Relaxed structures from a DFT study of an As dangling bond (backed by two Ga) near the interface of Al2O3 on As-terminated GaAs(001)

They can include metastable forms and reference structures, such as a clean host or a free molecule. Learned potentials proposed many of the starting structures, and made any amorphous part.

A reaction's end (Al56As56Ga48H5O78, net moment 1 μB), relaxed in HSE06:
243
Lattice="11.3358 0 0 0 11.3358 0 -0.0883 -0.3394 31.3893" pbc="T T T"
As 9.626 3.478 0.028
As 3.624 3.529 0.263
As 1.105 6.518 0.253
As 7.55 7.338 0.304
As 0.862 0.405 0.375
H 0.041 5.465 0.516
As 10.331 10.042 0.553
As 4.856 10.167 0.74
As 6.555 0.591 0.916
Ga 8.582 5.299 1.383
Ga 11.163 2.544 1.617
Ga 5.378 2.692 1.748
Ga 2.705 5.287 1.683
Ga 0.036 8.076 1.794
Ga 5.896 8.186 1.873
Ga 2.75 11.031 1.884
Ga 8.573 10.953 2.076
As 7.074 3.99 2.993
As 4.232 6.754 3.044
As 1.317 3.868 3.149
As 9.837 6.694 3.113
As 1.433 9.495 3.243
As 4.122 1.179 3.277
As 9.937 1.179 3.286
As 7.138 9.553 3.447
Ga 5.646 5.342 4.493
Ga 8.407 2.589 4.572
Ga 11.267 5.311 4.557
Ga 2.864 8.088 4.617
Ga -0.003 10.987 4.629
Ga 2.708 2.558 4.682
Ga 8.544 8.058 4.715
Ga 5.6 11.053 4.66
As 7.047 1.136 6.025
As 9.848 3.944 6.029
As 4.22 3.97 5.997
As 1.388 6.701 6
As 7.02 6.699 6.045
As 4.207 9.579 6.037
As 1.364 1.073 6.08
As 9.929 9.566 6.055
Ga 5.615 2.542 7.43
Ga 0.011 8.145 7.442
Ga 5.635 8.173 7.449
Ga 8.472 11.01 7.433
Ga 11.257 2.5 7.452
Ga 2.802 5.339 7.462
Ga 8.445 5.322 7.48
Ga 2.799 10.995 7.48
As 4.227 1.108 8.858
As 9.864 1.085 8.887
As 1.366 3.91 8.864
As 7.026 3.914 8.888
As 4.207 6.776 8.879
As 9.888 6.759 8.852
As 1.385 9.563 8.882
As 7.053 9.594 8.862
Ga 2.799 2.507 10.289
Ga 8.438 2.5 10.308
Ga 11.278 5.331 10.281
Ga 5.629 5.362 10.289
Ga 2.795 8.177 10.323
Ga 8.473 8.166 10.28
Ga 5.652 11.041 10.283
Ga 11.288 10.972 10.285
As 1.389 1.052 11.673
As 4.214 3.959 11.701
As 9.816 3.965 11.71
As 1.366 6.728 11.711
As 7.071 6.744 11.718
As 4.221 9.636 11.691
As 9.849 9.58 11.722
As 7.063 1.086 11.755
Ga 11.242 2.469 12.992
Ga 5.666 2.585 13.115
Ga 11.239 8.111 13.102
Ga 5.671 8.229 13.055
Ga 2.79 5.339 13.159
Ga 2.831 11.042 13.16
Ga 8.472 10.992 13.209
Ga 8.415 5.336 13.253
As 1.323 3.81 14.419
As 9.925 1.128 14.523
As 4.253 1.224 14.528
As 4.279 6.844 14.491
As 1.349 9.531 14.453
As 6.991 9.569 14.602
As 7.009 3.892 14.716
As 9.866 6.767 14.659
Ga 11.185 5.076 15.888
Ga 2.816 8.227 15.892
Ga 0.081 11.037 15.883
Ga 5.683 -0.156 15.965
Ga 2.744 2.547 15.983
Ga 5.455 5.337 16.031
Ga 8.517 2.425 16.124
Ga 8.463 8.241 16.103
As 1.867 6.145 16.958
As 3.676 10.239 17.154
As 9.552 10.156 17.156
As 1.826 0.629 17.396
As 3.605 4.444 17.422
As 10.145 3.599 17.496
As 7.05 6.673 17.518
As 7.266 0.814 17.559
H 4.938 1.82 18.249
H 4.204 2.018 18.324
H 1.405 6.43 18.367
Al 8.714 5.196 18.598
Al 10.037 9.841 19.442
Al 4.242 10.24 19.505
O 9.745 6.103 19.704
Al 6.394 7.377 19.739
O 10.898 8.328 19.948
O 5.054 8.7 20.004
O 5.329 0.237 20.122
O 8.421 10.108 20.147
O 8.207 4.317 20.154
O 2.231 7.464 20.247
O 2.57 10.292 20.178
Al 7.28 0.106 20.285
O 2.724 1.97 20.286
Al 1.483 0.557 20.433
O 5.494 3.24 20.428
Al 1.191 9.058 20.402
O 0.066 10.642 20.427
Al 4.459 1.774 20.532
O 5.132 6.237 20.468
O 8.273 1.579 20.578
O 0.263 1.947 20.624
O 0.367 4.616 20.634
Al 3.94 7.527 20.712
Al 7.261 3.047 20.806
O 2.852 4.662 20.83
Al 1.56 5.886 20.816
O 7.746 7.732 20.804
Al 9.896 4.747 20.933
Al 9.595 7.41 20.925
Al 1.539 3.248 20.96
Al 4.603 4.674 21.145
Al 9.991 1.648 21.305
Al 7.884 9.226 21.871
O 9.703 3.259 22.076
O 7.222 10.903 22.126
O 9.748 6.045 22.182
O 9.617 8.884 22.155
O 1.065 9.034 22.175
O 1.784 0.603 22.296
O 4.417 1.688 22.322
O 3.774 7.71 22.444
Al 10.94 10.107 22.396
O 10.158 0.389 22.512
O 1.337 6.354 22.527
O 7.019 2.898 22.586
O 1.483 3.429 22.902
O 4.859 4.507 22.86
Al 3.427 0.389 23.016
Al 2.083 7.901 23.023
O 4.14 10.229 22.966
O 6.688 8.513 23.173
Al 4.948 8.802 23.274
Al 5.452 2.606 23.428
Al 8.571 3.053 23.417
Al 1.358 1.782 23.579
Al 7.526 0.218 23.749
Al 1.317 5.043 23.717
Al 9.544 5.922 23.907
O 8.65 1.54 24.231
O 11.21 10.312 24.197
O 6.024 0.926 24.359
O 8.494 4.5 24.366
Al 10.058 0.398 24.536
O 2.764 1.13 24.495
O 8.763 7.382 24.463
O -0.018 1.78 24.62
Al 4.613 5.04 24.593
O 2.772 5.587 24.591
O 8.668 10.408 24.565
O 11.105 5.354 24.659
O 2.068 8.468 24.677
Al 6.75 7.659 24.822
O 4.977 3.308 24.948
O 4.939 8.235 24.943
O 6.292 5.927 25.021
Al 9.129 8.881 25.338
Al 0.79 9.505 25.403
Al 7.503 4.884 25.833
Al 3.494 8.999 25.805
Al 5.62 0.362 25.992
O 4.261 10.591 25.953
Al 2.87 0.536 26.179
O 7.587 8.511 26.265
O 10.739 8.74 26.294
Al -0.005 1.969 26.398
Al 2.748 6.023 26.377
O 1.929 10.335 26.387
O 10.314 0.506 26.51
O 4.161 5.025 26.479
Al 10.833 5.109 26.496
O 8.996 5.602 26.601
Al 4.747 3.375 26.722
O 4.469 1.509 26.834
O 1.721 1.854 26.821
O 6.992 0.055 26.927
O 10.633 3.453 26.971
O 6.564 3.83 26.962
O 1.153 5.603 26.957
O 3.181 7.674 26.963
Al 7.728 8.396 27.989
Al 11.126 8.678 28.109
Al 10.34 0.307 28.277
O 3.78 3.147 28.416
Al 8.839 5.642 28.377
O 7.436 6.732 28.489
Al 6.95 0.126 28.639
Al 1.738 2.35 28.563
O 10.561 5.505 28.635
O 9.419 8.598 28.621
Al 4.458 1.392 28.738
O 11.22 1.76 28.725
Al 6.817 3.568 28.733
O 1.052 7.613 28.676
O 0.205 10.333 28.664
Al 2.97 7.704 28.755
O 8.484 4.019 28.878
Al 1.061 5.732 28.889
O 5.151 -0.245 28.995
O 6.246 1.924 28.986
O 8.811 0.008 29.111
O 2.676 0.886 29.072
Al 10.564 3.529 29.054
O 1.08 3.888 29.134
O 2.922 5.895 29.068
O 7.122 9.532 29.215
O 4.848 7.791 29.293
O 5.673 4.861 29.401
O 2.947 9.424 29.376
Al 3.916 4.486 29.625
Al 1.759 10.744 29.556
Al 6.117 6.573 29.738
Al 4.758 9.545 29.739
Al 8.807 9.725 29.955
H 6.842 0.423 30.85

A reaction's end (Al56As56Ga48H5O78, net moment 1 μB), relaxed in HSE06:
243
Lattice="11.3358 0 0 0 11.3358 0 -0.0883 -0.3394 31.3893" pbc="T T T"
As 9.625 3.469 0.02
As 3.618 3.518 0.266
As 1.1 6.506 0.256
As 7.548 7.33 0.31
As 0.865 0.406 0.378
H 0.038 5.453 0.527
As 10.339 10.04 0.559
As 4.86 10.162 0.742
As 6.559 0.587 0.916
Ga 8.582 5.29 1.371
Ga 11.167 2.54 1.606
Ga 5.38 2.686 1.74
Ga 2.706 5.28 1.68
Ga 0.039 8.069 1.79
Ga 5.898 8.181 1.873
Ga 2.755 11.027 1.877
Ga 8.576 10.95 2.074
As 7.076 3.984 2.979
As 4.234 6.748 3.035
As 1.318 3.861 3.142
As 9.837 6.686 3.101
As 1.438 9.489 3.231
As 4.125 1.176 3.268
As 9.942 1.178 3.277
As 7.142 9.549 3.442
Ga 5.651 5.335 4.476
Ga 11.268 5.307 4.542
Ga 8.409 2.586 4.554
Ga 2.867 8.082 4.601
Ga 0.003 10.981 4.611
Ga 5.602 11.051 4.645
Ga 2.711 2.552 4.669
Ga 8.55 8.05 4.7
As 7.049 1.134 6.004
As 9.849 3.939 6.01
As 4.226 3.963 5.978
As 1.391 6.695 5.981
As 7.024 6.691 6.026
As 4.21 9.574 6.017
As 9.939 9.557 6.034
As 1.37 1.064 6.061
Ga 5.621 2.538 7.411
Ga 11.261 2.494 7.423
Ga 2.808 5.332 7.434
Ga 0.02 8.136 7.423
Ga 5.639 8.168 7.421
Ga 8.478 11.005 7.394
Ga 8.45 5.316 7.459
Ga 2.804 10.987 7.459
As 4.232 1.1 8.834
As 9.866 1.076 8.849
As 1.372 3.901 8.828
As 9.897 6.748 8.829
As 4.212 6.77 8.846
As 7.062 9.593 8.82
As 7.032 3.91 8.868
As 1.395 9.554 8.862
Ga 8.477 8.167 10.234
Ga 5.667 11.033 10.245
Ga 11.287 10.969 10.244
Ga 2.8 2.502 10.253
Ga 8.449 2.487 10.273
Ga 11.289 5.314 10.251
Ga 5.632 5.364 10.258
Ga 2.808 8.162 10.297
As 1.383 1.045 11.627
As 7.07 1.079 11.721
As 9.835 3.938 11.678
As 4.213 3.957 11.657
As 1.374 6.711 11.68
As 7.08 6.756 11.674
As 4.252 9.618 11.653
As 9.854 9.573 11.68
Ga 11.262 2.454 12.983
Ga 5.689 8.219 13.046
Ga 5.667 2.587 13.064
Ga 2.795 5.322 13.131
Ga 11.245 8.105 13.055
Ga 2.839 11.026 13.077
Ga 8.429 5.337 13.173
Ga 8.48 10.977 13.163
As 4.221 1.221 14.432
As 1.339 3.795 14.41
As 1.389 9.503 14.374
As 9.91 1.107 14.502
As 4.285 6.827 14.457
As 7.011 3.936 14.625
As 9.883 6.734 14.598
As 7.007 9.59 14.596
Ga 0.196 11.091 15.769
Ga 5.606 -0.143 15.879
Ga 11.205 5.069 15.88
Ga 2.844 8.219 15.868
Ga 2.773 2.517 15.964
Ga 8.496 2.486 16.013
Ga 5.462 5.332 16.003
Ga 8.416 8.139 16.031
As 1.911 6.112 16.948
As 9.99 9.718 17.064
As 3.686 10.191 17.135
As 1.858 0.611 17.356
As 7.097 1.026 17.432
As 3.656 4.387 17.404
As 10.105 3.611 17.456
As 7.025 6.681 17.531
H 6.09 2.145 17.712
H 1.472 6.411 18.363
Al 8.689 5.199 18.604
H 3.986 0.862 18.99
Al 10.115 9.875 19.45
Al 4.318 10.471 19.498
O 9.693 6.133 19.71
Al 6.373 7.475 19.754
O 10.937 8.353 19.988
O 5.047 8.776 19.983
O 8.525 10.198 20.029
O 8.195 4.294 20.146
O 2.229 7.527 20.248
O 2.619 10.374 20.215
O 5.628 0.179 20.303
Al 4.431 1.696 20.405
O 2.658 2.089 20.396
O 5.459 3.23 20.383
Al 1.248 9.132 20.423
O 0.112 10.685 20.412
Al 7.384 0.047 20.529
Al 1.502 0.635 20.486
O 5.125 6.288 20.462
O 8.274 1.585 20.624
O 0.227 1.993 20.648
O 0.329 4.685 20.655
Al 3.942 7.604 20.696
Al 7.214 3.032 20.798
O 2.819 4.747 20.823
Al 1.535 5.959 20.82
O 7.739 7.806 20.833
Al 9.607 7.449 20.921
Al 1.498 3.32 20.993
Al 9.858 4.772 20.953
Al 4.573 4.688 21.098
Al 9.984 1.678 21.343
O 9.686 3.291 22.109
Al 7.892 9.104 22.091
O 9.703 6.077 22.189
O 9.645 8.884 22.191
O 1.09 9.089 22.192
O 1.755 0.612 22.341
O 4.421 1.642 22.269
O 7.373 10.803 22.265
O 3.765 7.728 22.445
Al 10.959 10.134 22.425
O 10.17 0.405 22.538
O 1.303 6.405 22.539
O 6.997 2.898 22.584
O 4.825 4.494 22.828
O 1.458 3.471 22.927
Al 3.419 0.396 23.015
Al 2.08 7.933 23.037
O 4.104 10.221 23.086
O 6.65 8.455 23.259
Al 4.912 8.786 23.33
Al 5.403 2.616 23.372
Al 8.539 3.057 23.428
Al 1.369 1.819 23.602
Al 1.292 5.085 23.719
Al 7.549 0.21 23.86
Al 9.52 5.931 23.916
O 11.219 10.325 24.222
O 8.66 1.552 24.265
O 6.02 0.903 24.376
O 8.471 4.507 24.376
O 2.784 1.161 24.506
O 8.751 7.391 24.492
Al 10.082 0.411 24.566
O -0.004 1.796 24.649
Al 4.585 5.026 24.572
O 2.76 5.607 24.585
O 11.083 5.375 24.669
O 2.049 8.458 24.705
O 8.693 10.404 24.651
O 4.964 3.298 24.923
Al 6.698 7.64 24.908
O 6.265 5.909 25.044
O 4.904 8.219 25
Al 9.119 8.865 25.4
Al 0.779 9.502 25.425
Al 7.487 4.87 25.845
Al 3.464 9.012 25.84
Al 5.61 0.36 26.008
O 4.253 10.59 26.005
Al 2.868 0.541 26.182
O 7.566 8.495 26.313
O 10.735 8.733 26.326
Al 0.005 1.979 26.426
Al 2.735 6.03 26.374
O 1.923 10.338 26.398
O 10.325 0.514 26.529
O 4.13 5.006 26.47
Al 10.819 5.116 26.502
O 8.977 5.595 26.617
Al 4.734 3.366 26.703
O 4.47 1.517 26.843
O 1.731 1.861 26.834
O 6.99 0.059 26.935
O 10.632 3.461 26.992
O 6.543 3.816 26.966
O 1.141 5.612 26.964
O 3.161 7.673 26.987
Al 7.717 8.386 28.036
Al 11.12 8.675 28.138
Al 10.346 0.312 28.293
O 3.753 3.14 28.427
Al 8.829 5.629 28.393
O 7.428 6.721 28.515
Al 6.947 0.129 28.648
Al 1.77 2.364 28.572
O 9.412 8.599 28.647
Al 4.456 1.387 28.745
O 11.234 1.763 28.732
Al 6.799 3.564 28.738
O 10.552 5.502 28.651
O 1.044 7.612 28.704
O 0.204 10.331 28.68
Al 2.964 7.7 28.774
O 8.463 4.011 28.889
Al 1.054 5.734 28.897
O 5.151 -0.249 28.999
O 6.235 1.921 29
O 8.812 0.014 29.119
O 2.68 0.882 29.083
Al 10.578 3.525 29.055
O 1.085 3.893 29.143
O 2.916 5.894 29.085
O 7.119 9.538 29.245
O 4.848 7.787 29.303
O 5.656 4.853 29.407
O 2.947 9.421 29.389
Al 3.9 4.48 29.631
Al 1.761 10.744 29.561
Al 4.76 9.543 29.743
Al 6.104 6.56 29.756
Al 8.807 9.738 29.971
H 6.846 0.42 30.851
